Relaxed surfaces of TiNb3S6 (P6322)

Miller indices refer to the conventional cell with roughly a = 5.8 Å, c = 12.3 Å. A slab's termination, or an adsorbate's site, needn't be the most stable one. Unless it was free, the lattice is the bulk crystal's, which may come from another functional.

A (0001) slab (12 Nb, 24 S and 4 Ti atoms, net moment 4.6 μB), relaxed in r2SCAN+rVV10:
40
Lattice="5.7736 0 0 0.003 9.9983 0 0 0 27.2352" pbc="T T F"
Ti 2.907 1.67 7.582
S 0.974 1.656 8.98
S 3.844 3.349 8.986
S 0.966 5.014 8.965
S 3.846 6.658 8.972
S 0.956 8.32 8.965
S 3.86 9.995 8.982
Nb 0.022 3.351 10.526
Nb 2.869 5.021 10.547
Nb 5.769 6.663 10.539
Nb 2.874 8.31 10.522
Nb 0.024 9.979 10.548
Nb 2.895 1.667 10.604
S 0.953 1.659 12.128
S 3.859 3.359 12.122
S 0.961 5.012 12.132
S 3.851 6.663 12.127
S 0.966 8.318 12.125
S 3.869 9.98 12.119
Ti 5.773 3.334 13.618
Ti 2.891 8.333 13.617
S 1.928 0.012 15.105
S 4.812 1.664 15.109
S 1.925 3.319 15.11
S 4.797 4.981 15.116
S 1.937 6.659 15.108
S 4.806 8.359 15.114
Nb 5.769 6.666 16.632
Nb 0.019 0.022 16.689
Nb 2.894 1.664 16.696
Nb 0.017 3.311 16.714
Nb 2.868 4.981 16.688
Nb 2.869 8.351 16.71
S 1.922 0.015 18.271
S 4.817 1.659 18.264
S 1.935 3.322 18.271
S 4.805 4.996 18.253
S 1.916 6.655 18.256
S 4.821 8.348 18.251
Ti 5.757 6.669 19.654

A (0001) slab (6 Nb, 12 S and 2 Ti atoms, net moment 3.3 μB), relaxed in r2SCAN+rVV10 with the first 10 atoms held:
20
Lattice="5.7736 0 0 -2.8883 4.9992 0 0 0 25.6991" pbc="T T F"
Nb 2.881 1.663 10.528
Nb -0.001 3.327 10.48
Nb 2.883 4.996 10.504
S 0.953 1.659 12.082
S -1.926 3.338 12.081
S 0.963 4.989 12.075
Ti 0.001 3.332 13.618
S -0.953 1.67 15.16
S 1.926 3.344 15.154
S -0.968 4.997 15.154
Ti 2.879 1.664 7.466
S 3.853 0 8.922
S 0.957 1.655 8.923
S 3.84 3.334 8.924
Nb 0.001 0 16.737
Nb 2.886 1.668 16.731
Nb 0.003 3.336 16.757
S 1.922 0.008 18.282
S 4.807 1.661 18.283
S 1.934 3.33 18.285
